Relaxed point defects in SbBiMg4Cu6O12 (P-31m)

Each is one defect in a periodic cell, named by the atoms that it adds and removes. Nearby atoms may have rearranged, and its site needn't be the most stable one. Unless it was free, the lattice is the bulk crystal's, which may come from another functional.

One Bi vacancy (Bi3Cu24Mg16O48Sb4, charge -5), loosely relaxed in r2SCAN+rVV10:
95
Lattice="10.7789 0 0 5.3894 9.3348 0 0 0 11.4805" pbc="T T T"
O 1.735 0.002 0.987
O 7.117 0 0.99
O 4.529 1.499 1.004
O 9.913 1.502 0.983
O 1.833 3.173 0.991
O 7.22 3.172 1.003
O 4.424 4.666 1.003
O 9.813 4.67 1.002
O 7.223 6.162 0.993
O 12.609 6.164 1.004
O 4.523 7.834 0.985
O 9.919 7.837 1.003
Cu 1.825 0.003 2.841
Cu 9.865 1.582 2.835
Cu 1.791 3.091 2.84
Cu 7.181 6.237 2.841
Cu 15.25 7.758 2.839
Cu 12.599 9.329 2.839
Cu 4.482 1.525 2.866
Cu 7.221 3.129 2.864
Cu 9.848 4.649 2.863
Cu 4.461 4.683 2.864
Cu 12.609 6.217 2.865
Cu 9.883 7.811 2.865
O 2.047 -0.001 4.564
O 9.738 1.8 4.553
O 1.787 3.089 4.646
O 7.174 6.241 4.645
O 15.139 7.561 4.561
O 12.598 9.332 4.645
O 4.484 1.621 4.677
O 7.13 3.078 4.675
O 4.55 4.644 4.676
O 9.937 4.699 4.674
O 12.52 6.26 4.677
O 9.872 7.717 4.676
Mg 2.54 1.466 5.736
Mg 8.241 1.463 5.733
Mg 10.779 2.928 5.735
Mg 5.389 3.111 5.735
Bi 2.695 4.667 5.734
Bi 8.087 4.668 5.735
Mg 10.778 6.222 5.736
Mg 5.389 6.406 5.735
Mg 7.927 7.867 5.739
Mg 13.626 7.868 5.736
Bi 10.783 9.334 5.731
O 3.571 0.001 6.824
O 6.295 1.617 6.797
O 3.648 3.074 6.797
O 8.992 3.091 6.825
O 6.233 4.633 6.798
O 11.62 4.689 6.797
O 14.38 6.244 6.824
O 9.039 6.255 6.8
O 11.682 7.712 6.798
O 1.027 1.773 6.912
O 6.43 7.53 6.92
O 14.118 9.332 6.912
Cu 3.572 0.005 8.63
Cu 6.288 1.526 8.609
Cu 0.918 1.58 8.634
Cu 3.565 3.121 8.609
Cu 8.988 3.098 8.628
Cu 6.321 4.687 8.61
Cu 11.708 4.653 8.609
Cu 8.948 6.208 8.611
Cu 14.379 6.244 8.629
Cu 6.304 7.752 8.638
Cu 11.686 7.809 8.61
Cu 14.343 9.332 8.634
O 3.664 0.002 10.48
O 9.047 0.001 10.488
O 0.869 1.502 10.488
O 6.251 1.499 10.471
O 3.562 3.175 10.471
O 8.948 3.174 10.477
O 6.358 4.667 10.471
O 11.747 4.672 10.47
O 3.559 6.163 10.48
O 8.95 6.164 10.472
O 6.257 7.835 10.491
O 11.641 7.839 10.471
Sb 0.001 0.001 11.479
Sb 5.389 0.002 11.479
Mg 2.688 1.552 11.477
Mg 8.094 1.552 11.475
Mg 5.391 3.112 11.478
Mg 10.78 3.103 11.475
Sb 2.695 4.669 11.479
Sb 8.086 4.666 11.478
Mg 5.39 6.234 11.477
Mg 10.78 6.224 11.477
Mg 8.077 7.786 11.478
Mg 13.484 7.784 11.476

One Bi vacancy (Bi3Cu24Mg16O48Sb4, charge -3), loosely relaxed in r2SCAN+rVV10:
95
Lattice="10.7789 0 0 5.3894 9.3348 0 0 0 11.4805" pbc="T T T"
O 1.726 0.002 0.997
O 7.118 0 0.995
O 4.528 1.497 1.007
O 9.917 1.495 1.001
O 1.832 3.172 0.995
O 7.222 3.174 1.008
O 4.421 4.667 1.007
O 9.811 4.668 1.007
O 7.223 6.163 0.996
O 12.611 6.163 1.008
O 4.528 7.843 1.002
O 9.918 7.84 1.006
Cu 1.801 0.001 2.848
Cu 1.814 3.137 2.842
Cu 7.202 6.2 2.842
Cu 12.547 9.333 2.842
Cu 4.5 1.521 2.862
Cu 9.883 1.552 2.854
Cu 7.216 3.137 2.864
Cu 4.452 4.676 2.863
Cu 9.844 4.657 2.863
Cu 12.604 6.199 2.864
Cu 9.895 7.815 2.862
Cu 15.269 7.786 2.854
O 9.771 1.744 4.572
O 1.787 3.09 4.648
O 7.174 6.242 4.647
O 15.156 7.589 4.574
O 7.415 9.334 4.569
O 12.598 9.333 4.647
O 4.48 1.612 4.674
O 7.147 3.069 4.675
O 4.546 4.655 4.675
O 9.936 4.68 4.674
O 12.534 6.261 4.676
O 9.867 7.723 4.674
Mg 2.562 1.474 5.731
Mg 8.219 1.474 5.737
Mg 10.78 2.953 5.737
Mg 5.389 3.112 5.736
Bi 2.695 4.665 5.734
Bi 8.086 4.667 5.736
Mg 10.778 6.222 5.736
Mg 5.391 6.384 5.737
Mg 7.945 7.858 5.736
Mg 13.607 7.856 5.738
Bi 10.78 9.333 5.734
O 3.57 0 6.823
O 6.298 1.609 6.799
O 3.634 3.07 6.798
O 8.993 3.09 6.823
O 6.233 4.652 6.798
O 11.625 4.682 6.8
O 3.603 6.242 6.823
O 9.022 6.264 6.798
O 11.69 7.722 6.799
O 1.012 1.743 6.897
O 6.404 7.579 6.905
O 14.147 9.332 6.901
Cu 3.623 0.002 8.629
Cu 8.981 0.001 8.622
Cu 6.274 1.52 8.612
Cu 0.901 1.554 8.618
Cu 3.564 3.137 8.61
Cu 8.968 3.132 8.628
Cu 6.323 4.675 8.611
Cu 11.717 4.659 8.612
Cu 3.577 6.196 8.629
Cu 8.956 6.199 8.611
Cu 6.288 7.781 8.624
Cu 11.668 7.814 8.612
O 3.663 0.002 10.476
O 9.054 0.002 10.474
O 0.863 1.496 10.47
O 6.251 1.497 10.467
O 3.559 3.177 10.466
O 8.948 3.173 10.474
O 6.359 4.668 10.468
O 11.749 4.671 10.467
O 3.559 6.164 10.477
O 8.948 6.163 10.467
O 6.252 7.844 10.476
O 11.641 7.841 10.467
Sb 5.389 0.002 11.478
Sb 10.778 0.002 11.477
Mg 2.69 1.555 11.475
Mg 8.09 1.555 11.477
Mg 5.391 3.113 11.477
Mg 10.779 3.107 11.476
Sb 2.695 4.669 11.478
Sb 8.085 4.667 11.477
Mg 5.39 6.231 11.478
Mg 10.779 6.223 11.477
Mg 8.08 7.783 11.476
Mg 13.48 7.783 11.476

One Bi vacancy (Bi3Cu24Mg16O48Sb4, charge -1, atomic moments summing to 3.8 μB), relaxed in r2SCAN+rVV10:
95
Lattice="10.7789 0 0 5.3894 9.3348 0 0 0 11.4805" pbc="T T T"
Mg 8.083 1.557 0.01
Mg 10.777 3.113 0.005
Mg 13.473 7.779 0.002
O 4.523 1.491 1.01
O 9.923 1.485 1.018
O 1.832 3.17 1.001
O 7.22 3.176 1.013
O 4.419 4.668 1.006
O 9.806 4.67 1.012
O 7.218 6.166 0.994
O 12.612 6.161 1.012
O 4.533 7.841 1.006
O 9.915 7.842 1.005
O 7.111 9.331 1.003
O 12.504 9.332 1.006
Cu 1.826 3.15 2.843
Cu 7.21 6.184 2.838
Cu 7.229 9.331 2.847
Cu 12.525 9.329 2.847
Cu 4.476 1.507 2.86
Cu 9.886 1.55 2.868
Cu 7.216 3.145 2.862
Cu 4.449 4.683 2.857
Cu 9.835 4.664 2.861
Cu 12.625 6.213 2.861
Cu 4.477 7.743 2.85
Cu 9.887 7.822 2.857
O 9.785 1.728 4.59
O 1.782 3.086 4.649
O 7.175 6.246 4.645
O 4.409 7.607 4.576
O 7.384 9.323 4.573
O 7.221 0.002 4.652
O 4.462 1.599 4.673
O 7.158 3.065 4.674
O 4.543 4.66 4.67
O 9.936 4.673 4.674
O 12.556 6.275 4.673
O 9.866 7.733 4.67
Bi 5.393 0 5.737
Mg 2.577 1.488 5.735
Mg 8.193 1.498 5.741
Mg 10.78 2.994 5.741
Mg 5.388 3.109 5.736
Bi 2.696 4.668 5.735
Bi 8.087 4.668 5.735
Mg 10.785 6.227 5.737
Mg 5.394 6.341 5.732
Mg 7.983 7.836 5.729
Mg 13.596 7.848 5.737
O 6.309 1.603 6.802
O 3.617 3.063 6.799
O 8.998 3.089 6.826
O 6.237 4.662 6.799
O 11.63 4.677 6.802
O 3.612 6.25 6.821
O 9.015 6.268 6.799
O 11.711 7.736 6.801
O 8.952 9.334 6.819
O 8.781 0.012 6.902
O 11.766 1.73 6.896
O 6.392 7.604 6.883
Cu 3.638 0.004 8.625
Cu 8.891 0.003 8.631
Cu 6.305 1.504 8.616
Cu 11.701 1.602 8.623
Cu 3.54 3.126 8.611
Cu 8.957 3.151 8.634
Cu 11.72 4.65 8.615
Cu 6.334 4.673 8.612
Cu 8.946 6.191 8.612
Cu 14.338 6.186 8.627
Cu 6.299 7.773 8.606
Cu 11.714 7.836 8.614
O 3.662 0.002 10.469
O 9.049 0.004 10.472
O 6.255 1.493 10.466
O 11.633 1.494 10.466
O 3.553 3.174 10.461
O 8.948 3.169 10.477
O 6.36 4.665 10.461
O 11.748 4.668 10.466
O 8.945 6.16 10.461
O 14.333 6.164 10.47
O 6.245 7.849 10.455
O 11.645 7.844 10.463
Sb 5.39 0.001 11.477
Sb 10.776 0 11.475
Mg 2.693 1.556 11.475
Mg 5.388 3.111 11.476
Sb 2.693 4.667 11.477
Sb 8.083 4.667 11.477
Mg 5.389 6.222 11.467
Mg 10.778 6.223 11.476
Mg 8.083 7.778 11.468

One Bi vacancy (Bi3Cu24Mg16O48Sb4, charge -4, atomic moments summing to 0.9 μB), relaxed in r2SCAN+rVV10:
95
Lattice="10.7789 0 0 5.3894 9.3348 0 0 0 11.4805" pbc="T T T"
O 1.731 0.001 0.993
O 7.119 0 0.993
O 4.529 1.496 1.004
O 9.915 1.499 0.992
O 1.832 3.171 0.993
O 7.221 3.173 1.004
O 4.422 4.666 1.004
O 9.812 4.668 1.004
O 7.222 6.163 0.996
O 12.61 6.162 1.005
O 4.525 7.837 0.995
O 9.919 7.839 1.004
Cu 1.812 0.003 2.845
Cu 9.875 1.565 2.845
Cu 1.805 3.11 2.841
Cu 7.193 6.219 2.843
Cu 15.261 7.773 2.848
Cu 12.575 9.328 2.841
Cu 4.491 1.519 2.863
Cu 7.219 3.134 2.862
Cu 4.454 4.678 2.863
Cu 9.844 4.653 2.863
Cu 12.609 6.207 2.864
Cu 9.889 7.816 2.862
O 2.037 0.002 4.568
O 9.756 1.77 4.565
O 1.786 3.089 4.647
O 7.174 6.245 4.648
O 15.147 7.574 4.569
O 12.599 9.332 4.648
O 4.482 1.615 4.675
O 7.14 3.073 4.674
O 4.546 4.649 4.675
O 9.936 4.687 4.675
O 12.529 6.261 4.676
O 9.87 7.722 4.675
Bi 5.387 0 5.739
Mg 2.554 1.473 5.736
Mg 8.23 1.47 5.737
Mg 10.78 2.941 5.736
Mg 5.39 3.112 5.736
Bi 2.696 4.667 5.737
Bi 8.083 4.665 5.737
Mg 10.778 6.222 5.736
Mg 5.389 6.392 5.737
Mg 7.938 7.864 5.737
Mg 13.614 7.861 5.738
O 3.569 0.001 6.825
O 6.298 1.611 6.797
O 3.64 3.073 6.796
O 8.995 3.089 6.824
O 6.233 4.647 6.798
O 11.623 4.685 6.797
O 14.382 6.245 6.825
O 9.027 6.26 6.797
O 11.686 7.719 6.797
O 1.022 1.762 6.907
O 6.413 7.562 6.91
O 14.13 9.332 6.907
Cu 3.597 0.006 8.63
Cu 6.28 1.518 8.61
Cu 0.908 1.563 8.628
Cu 3.561 3.129 8.609
Cu 8.977 3.116 8.629
Cu 6.324 4.684 8.61
Cu 11.716 4.656 8.61
Cu 8.949 6.203 8.61
Cu 14.365 6.224 8.63
Cu 6.294 7.77 8.629
Cu 11.678 7.816 8.61
Cu 14.359 9.332 8.629
O 3.663 0.001 10.479
O 9.051 0.001 10.48
O 0.865 1.497 10.48
O 6.252 1.498 10.468
O 3.56 3.174 10.467
O 8.948 3.173 10.477
O 6.358 4.668 10.469
O 11.748 4.671 10.468
O 3.559 6.164 10.479
O 8.949 6.164 10.468
O 6.255 7.838 10.481
O 11.642 7.839 10.468
Sb 0 -0.001 11.478
Sb 5.392 0.001 11.475
Mg 2.689 1.553 11.476
Mg 8.092 1.553 11.475
Mg 5.39 3.112 11.476
Mg 10.779 3.105 11.475
Sb 2.695 4.667 11.476
Sb 8.085 4.67 11.476
Mg 5.391 6.232 11.478
Mg 10.779 6.224 11.476
Mg 8.078 7.783 11.477
Mg 13.481 7.783 11.476

One Bi vacancy (Bi3Cu24Mg16O48Sb4, charge -2, atomic moments summing to 2.8 μB), relaxed in r2SCAN+rVV10:
95
Lattice="10.7789 0 0 5.3894 9.3348 0 0 0 11.4805" pbc="T T T"
Mg 8.088 1.554 -0.001
O 1.723 -0.001 1.006
O 4.528 1.494 1.008
O 9.921 1.49 1.011
O 1.832 3.17 0.996
O 7.223 3.174 1.008
O 4.422 4.667 1.006
O 9.81 4.668 1.009
O 7.221 6.165 0.997
O 12.612 6.161 1.009
O 4.53 7.843 1.007
O 9.917 7.84 1.006
O 12.507 9.334 0.998
Cu 1.822 3.145 2.841
Cu 7.207 6.193 2.842
Cu 12.532 9.33 2.843
Cu 4.5 1.52 2.86
Cu 9.899 1.531 2.864
Cu 7.21 3.143 2.861
Cu 4.452 4.672 2.859
Cu 9.841 4.665 2.861
Cu 12.605 6.201 2.862
Cu 4.493 7.778 2.859
Cu 9.896 7.815 2.859
Cu 7.185 9.333 2.859
O 2.002 0 4.583
O 7.213 0 4.649
O 9.774 1.746 4.582
O 1.783 3.089 4.647
O 7.173 6.247 4.649
O 4.385 7.597 4.583
O 4.474 1.608 4.673
O 7.157 3.066 4.673
O 4.547 4.658 4.672
O 9.934 4.673 4.674
O 12.542 6.266 4.675
O 9.863 7.728 4.672
Bi 5.39 0.003 5.736
Mg 2.578 1.488 5.734
Mg 8.203 1.484 5.742
Mg 10.782 2.979 5.74
Mg 5.392 3.112 5.736
Bi 2.698 4.666 5.735
Bi 8.082 4.666 5.736
Mg 10.778 6.223 5.736
Mg 5.388 6.359 5.733
Mg 7.968 7.849 5.731
Mg 13.591 7.848 5.739
O 3.566 0 6.822
O 6.307 1.607 6.801
O 3.628 3.07 6.799
O 8.996 3.089 6.823
O 6.234 4.663 6.8
O 11.625 4.677 6.8
O 3.607 6.247 6.823
O 9.013 6.267 6.798
O 11.695 7.728 6.799
O 1.003 1.737 6.889
O 6.398 7.589 6.892
O 14.163 9.334 6.891
Cu 3.637 0.003 8.629
Cu 8.979 0.001 8.617
Cu 6.275 1.519 8.614
Cu 11.671 1.551 8.613
Cu 3.566 3.137 8.612
Cu 8.962 3.144 8.63
Cu 6.329 4.67 8.613
Cu 11.718 4.664 8.613
Cu 8.959 6.193 8.612
Cu 14.346 6.19 8.63
Cu 6.275 7.803 8.611
Cu 11.67 7.817 8.613
O 3.663 0.001 10.474
O 9.058 0.001 10.469
O 0.859 1.49 10.466
O 6.253 1.495 10.467
O 3.558 3.175 10.464
O 8.948 3.171 10.475
O 6.361 4.668 10.465
O 11.749 4.669 10.466
O 8.947 6.161 10.464
O 14.337 6.165 10.476
O 6.249 7.846 10.464
O 11.641 7.842 10.465
Sb 0.001 0 11.478
Sb 5.39 0.001 11.476
Mg 2.693 1.555 11.475
Mg 5.39 3.112 11.476
Mg 10.779 3.109 11.478
Sb 2.695 4.667 11.478
Sb 8.085 4.668 11.477
Mg 5.39 6.226 11.474
Mg 10.779 6.223 11.476
Mg 8.082 7.781 11.474
Mg 13.476 7.78 11.477

One Sb vacancy (Bi4Cu24Mg16O48Sb3, charge -5), relaxed in r2SCAN+rVV10:
95
Lattice="10.7789 0 0 5.3894 9.3348 0 0 0 11.4805" pbc="T T T"
Sb 2.696 4.667 -0.001
Mg 5.391 6.358 0.007
Mg 7.971 7.848 0.007
Mg 13.587 7.846 -0.001
O 7.084 0.003 1.027
O 4.565 1.517 1.005
O 1.849 3.202 1.025
O 7.193 3.189 1.001
O 4.422 4.63 1.011
O 9.814 4.703 1.001
O 7.242 6.131 1.036
O 12.575 6.143 1.005
O 9.952 7.824 1.011
O 2.064 0.007 1.139
O 9.756 1.778 1.13
O 15.135 7.552 1.142
Cu 7.209 0.003 2.846
Cu 4.51 1.562 2.836
Cu 1.786 3.094 2.843
Cu 7.186 3.102 2.832
Cu 4.481 4.656 2.842
Cu 9.89 4.666 2.832
Cu 12.564 6.218 2.836
Cu 9.901 7.784 2.842
Cu 1.918 0.021 2.871
Cu 9.811 1.679 2.865
Cu 7.208 6.188 2.856
Cu 15.195 7.684 2.873
O 1.906 0.001 4.678
O 7.264 0.001 4.661
O 4.455 1.64 4.656
O 9.824 1.655 4.677
O 1.759 3.046 4.656
O 7.147 3.05 4.656
O 4.587 4.666 4.661
O 9.956 4.672 4.656
O 7.154 6.283 4.666
O 12.523 6.3 4.656
O 4.437 7.686 4.681
O 9.838 7.699 4.661
Bi 0.002 0.002 5.739
Bi 5.389 0.002 5.739
Mg 2.697 1.558 5.736
Mg 8.086 1.557 5.737
Mg 5.393 3.114 5.738
Mg 10.779 3.112 5.734
Bi 2.696 4.671 5.737
Bi 8.086 4.666 5.739
Mg 5.39 6.226 5.741
Mg 10.778 6.223 5.738
Mg 8.085 7.781 5.738
Mg 13.474 7.779 5.741
O 3.517 0.001 6.818
O 8.875 0.002 6.799
O 6.333 1.639 6.816
O 0.955 1.654 6.795
O 3.647 3.039 6.818
O 9.018 3.053 6.811
O 6.214 4.666 6.82
O 11.584 4.671 6.814
O 3.633 6.291 6.821
O 9.023 6.288 6.819
O 6.347 7.681 6.799
O 11.715 7.698 6.82
Cu 6.271 1.555 8.635
Cu 0.977 1.66 8.602
Cu 3.606 3.122 8.639
Cu 8.964 3.147 8.622
Cu 6.28 4.671 8.644
Cu 11.691 4.681 8.634
Cu 3.605 6.241 8.634
Cu 8.986 6.237 8.643
Cu 6.361 7.657 8.611
Cu 11.659 7.777 8.64
Cu 8.961 9.333 8.632
Cu 14.254 9.321 8.606
O 1.038 1.788 10.333
O 6.416 7.561 10.347
O 14.109 9.333 10.338
O 8.93 3.207 10.442
O 3.698 0.002 10.452
O 6.22 1.515 10.467
O 3.596 3.196 10.471
O 6.357 4.635 10.475
O 11.751 4.709 10.466
O 3.543 6.136 10.453
O 8.979 6.15 10.475
O 11.607 7.821 10.472
Sb 5.391 0.002 11.479
Mg 2.584 1.494 11.477
Mg 8.201 1.491 11.473
Mg 10.782 2.98 11.47
Mg 5.391 3.114 11.479
Sb 8.086 4.669 11.478
Mg 10.78 6.225 11.478

One Sb vacancy (Bi4Cu24Mg16O48Sb3, charge -3), relaxed in r2SCAN+rVV10:
95
Lattice="10.7789 0 0 5.3894 9.3348 0 0 0 11.4805" pbc="T T T"
Sb 5.391 0.002 -0.001
Sb 2.696 4.67 -0.001
Mg 5.39 6.348 0.004
Mg 7.981 7.84 0.001
Mg 13.58 7.842 0
O 7.086 0.003 1.03
O 4.558 1.513 1.01
O 1.849 3.203 1.03
O 7.198 3.188 1.004
O 4.421 4.636 1.012
O 9.812 4.7 1.005
O 7.24 6.133 1.036
O 12.583 6.147 1.008
O 9.948 7.826 1.012
O 2.036 0.005 1.133
O 9.762 1.769 1.133
O 15.145 7.568 1.14
Cu 7.155 0.004 2.849
Cu 4.506 1.542 2.837
Cu 1.814 3.141 2.849
Cu 7.214 3.118 2.833
Cu 4.454 4.658 2.841
Cu 9.859 4.654 2.835
Cu 12.585 6.209 2.836
Cu 9.911 7.806 2.841
Cu 1.929 0.017 2.864
Cu 9.807 1.687 2.865
Cu 7.221 6.168 2.853
Cu 15.196 7.679 2.869
O 1.899 0.003 4.675
O 7.238 0.001 4.667
O 4.466 1.614 4.664
O 9.829 1.648 4.68
O 1.772 3.069 4.667
O 7.154 3.064 4.662
O 4.555 4.662 4.667
O 9.94 4.674 4.664
O 7.163 6.266 4.667
O 12.54 6.276 4.663
O 4.441 7.694 4.679
O 9.856 7.723 4.666
Bi 0.003 0.001 5.739
Bi 5.39 0.002 5.739
Mg 2.696 1.556 5.739
Mg 8.086 1.557 5.74
Mg 5.391 3.112 5.738
Mg 10.779 3.112 5.74
Bi 2.696 4.671 5.738
Bi 8.085 4.666 5.738
Mg 5.391 6.224 5.736
Mg 10.781 6.224 5.738
Mg 8.085 7.781 5.735
Mg 13.475 7.779 5.739
O 3.544 -0.001 6.811
O 8.883 -0.001 6.799
O 0.951 1.644 6.801
O 6.315 1.613 6.811
O 3.631 3.062 6.812
O 9.008 3.069 6.81
O 6.231 4.662 6.813
O 11.616 4.674 6.81
O 3.621 6.267 6.812
O 9.017 6.272 6.812
O 6.343 7.686 6.794
O 11.704 7.723 6.813
Cu 6.26 1.531 8.636
Cu 0.975 1.662 8.611
Cu 3.587 3.132 8.639
Cu 8.95 3.169 8.624
Cu 6.311 4.687 8.642
Cu 11.717 4.681 8.635
Cu 3.58 6.199 8.629
Cu 8.955 6.222 8.641
Cu 6.364 7.647 8.608
Cu 11.665 7.797 8.64
Cu 9.017 9.333 8.629
Cu 14.245 9.322 8.609
O 8.741 0 10.339
O 1.024 1.771 10.34
O 6.411 7.57 10.341
O 3.696 0.002 10.448
O 8.931 3.206 10.441
O 3.543 6.138 10.448
O 6.223 1.513 10.465
O 3.588 3.193 10.467
O 6.358 4.642 10.471
O 11.752 4.705 10.465
O 8.974 6.151 10.471
O 11.614 7.827 10.468
Mg 2.594 1.5 11.479
Mg 8.19 1.498 11.473
Mg 10.78 2.996 11.475
Mg 5.391 3.114 11.479
Sb 8.085 4.669 11.477
Mg 10.781 6.226 11.478

One Sb vacancy (Bi4Cu24Mg16O48Sb3, charge -1, atomic moments summing to 3.9 μB), loosely relaxed in r2SCAN+rVV10:
95
Lattice="10.7789 0 0 5.3894 9.3348 0 0 0 11.4805" pbc="T T T"
Mg 2.614 1.511 0
Mg 10.777 3.023 -0.001
Sb 2.696 4.668 -0.001
Mg 8.004 7.826 -0.001
O 7.09 0.001 1.032
O 4.546 1.505 1.01
O 1.848 3.198 1.034
O 7.205 3.185 1.008
O 4.421 4.646 1.01
O 9.812 4.691 1.009
O 7.238 6.137 1.036
O 12.597 6.155 1.009
O 9.939 7.832 1.01
O 2.026 0.001 1.139
O 9.773 1.75 1.134
O 4.382 7.584 1.136
Cu 4.477 1.515 2.836
Cu 7.237 3.122 2.837
Cu 9.847 4.635 2.838
Cu 4.45 4.687 2.837
Cu 12.624 6.22 2.836
Cu 9.885 7.826 2.837
Cu 1.978 0.008 2.868
Cu 9.787 1.721 2.865
Cu 1.835 3.163 2.853
Cu 7.226 6.162 2.854
Cu 15.175 7.628 2.865
Cu 12.516 9.331 2.852
O 1.881 0.002 4.678
O 7.237 0.001 4.667
O 4.466 1.604 4.662
O 9.841 1.628 4.68
O 1.773 3.069 4.668
O 7.159 3.066 4.664
O 4.544 4.666 4.663
O 9.936 4.67 4.665
O 7.163 6.267 4.667
O 12.549 6.271 4.661
O 4.451 7.709 4.676
O 9.858 7.734 4.662
Bi 5.391 0.002 5.738
Mg 2.7 1.559 5.739
Mg 8.08 1.56 5.74
Mg 5.39 3.112 5.738
Mg 10.78 3.118 5.741
Bi 8.083 4.671 5.738
Bi 13.473 4.669 5.738
Mg 5.392 6.22 5.736
Mg 10.781 6.225 5.738
Mg 8.089 7.777 5.737
Mg 13.471 7.778 5.737
Bi 5.393 9.333 5.737
O 3.545 0.001 6.809
O 8.901 0.001 6.798
O 0.94 1.628 6.8
O 6.312 1.603 6.814
O 3.622 3.067 6.814
O 9.007 3.071 6.808
O 6.234 4.667 6.812
O 11.626 4.672 6.814
O 3.619 6.267 6.808
O 9.012 6.272 6.812
O 6.33 7.709 6.798
O 11.705 7.733 6.814
Cu 3.656 0.006 8.625
Cu 6.286 1.512 8.64
Cu 0.993 1.707 8.611
Cu 3.548 3.122 8.64
Cu 8.945 3.177 8.622
Cu 6.323 4.702 8.639
Cu 11.721 4.653 8.64
Cu 8.935 6.218 8.64
Cu 14.337 6.174 8.624
Cu 6.382 7.62 8.612
Cu 11.693 7.823 8.64
Cu 14.197 9.331 8.608
O 8.756 0.005 10.337
O 11.789 1.755 10.34
O 6.399 7.589 10.342
O 3.693 0.003 10.445
O 8.933 3.202 10.441
O 3.544 6.139 10.445
O 6.233 1.507 10.468
O 3.575 3.184 10.467
O 6.36 4.648 10.468
O 11.751 4.693 10.468
O 8.966 6.155 10.468
O 11.626 7.833 10.467
Sb 5.391 0.002 11.479
Mg 8.169 1.514 11.478
Mg 5.391 3.113 11.478
Sb 8.086 4.669 11.479
Mg 10.781 6.226 11.478
Mg 5.394 6.316 11.478
Mg 13.558 7.83 11.476

One Sb vacancy (Bi4Cu24Mg16O48Sb3, charge -2, atomic moments summing to 2.9 μB), loosely relaxed in r2SCAN+rVV10:
95
Lattice="10.7789 0 0 5.3894 9.3348 0 0 0 11.4805" pbc="T T T"
Mg 8.177 1.514 0.004
Mg 10.775 3.017 0.004
Sb 2.696 4.669 -0.001
Sb 8.086 4.668 0
O 7.09 -0.001 1.028
O 4.545 1.505 1.009
O 1.849 3.199 1.03
O 7.202 3.184 1.008
O 4.421 4.641 1.008
O 9.813 4.695 1.008
O 7.24 6.133 1.038
O 12.597 6.154 1.01
O 9.941 7.83 1.008
O 9.775 1.751 1.131
O 4.387 7.575 1.134
O 7.419 9.33 1.137
Cu 7.141 0 2.849
Cu 4.486 1.521 2.837
Cu 7.228 3.119 2.838
Cu 9.853 4.643 2.838
Cu 4.452 4.676 2.838
Cu 12.616 6.216 2.838
Cu 9.893 7.817 2.837
Cu 1.963 0.011 2.866
Cu 9.81 1.683 2.865
Cu 1.822 3.154 2.85
Cu 7.229 6.154 2.857
Cu 15.182 7.643 2.864
O 1.896 0.002 4.676
O 7.238 0.002 4.666
O 4.467 1.609 4.664
O 9.835 1.64 4.678
O 1.772 3.069 4.667
O 7.156 3.066 4.666
O 4.549 4.664 4.664
O 9.938 4.673 4.666
O 7.162 6.268 4.67
O 12.545 6.273 4.664
O 4.444 7.696 4.675
O 9.858 7.731 4.663
Bi 5.391 0.002 5.738
Bi 10.777 0.004 5.734
Mg 2.699 1.561 5.739
Mg 8.084 1.56 5.739
Mg 5.391 3.114 5.738
Mg 10.778 3.116 5.739
Bi 2.697 4.668 5.737
Bi 8.087 4.667 5.741
Mg 5.391 6.221 5.738
Mg 10.779 6.225 5.738
Mg 8.088 7.778 5.739
Mg 13.471 7.778 5.738
O 3.543 0.003 6.81
O 8.886 0 6.8
O 0.948 1.64 6.8
O 6.313 1.607 6.812
O 3.627 3.067 6.812
O 9.009 3.069 6.811
O 6.233 4.666 6.812
O 11.622 4.674 6.811
O 3.618 6.269 6.809
O 9.014 6.273 6.813
O 6.334 7.701 6.797
O 11.702 7.729 6.812
Cu 3.641 0.002 8.627
Cu 6.274 1.521 8.638
Cu 0.982 1.69 8.61
Cu 3.566 3.13 8.638
Cu 8.946 3.176 8.624
Cu 6.316 4.702 8.64
Cu 11.719 4.668 8.637
Cu 3.569 6.183 8.626
Cu 8.938 6.223 8.641
Cu 6.361 7.654 8.613
Cu 11.677 7.811 8.639
Cu 14.214 9.332 8.608
O 8.753 0.012 10.337
O 11.784 1.765 10.34
O 6.398 7.586 10.348
O 3.693 0.002 10.448
O 8.933 3.203 10.444
O 3.545 6.138 10.446
O 6.23 1.507 10.468
O 3.577 3.185 10.467
O 6.36 4.643 10.47
O 11.752 4.699 10.466
O 8.969 6.153 10.471
O 11.627 7.832 10.467
Sb 5.391 0.002 11.479
Mg 2.602 1.505 11.476
Mg 5.391 3.112 11.479
Mg 10.781 6.225 11.479
Mg 5.399 6.322 11.474
Mg 7.994 7.824 11.475
Mg 13.57 7.833 11.475
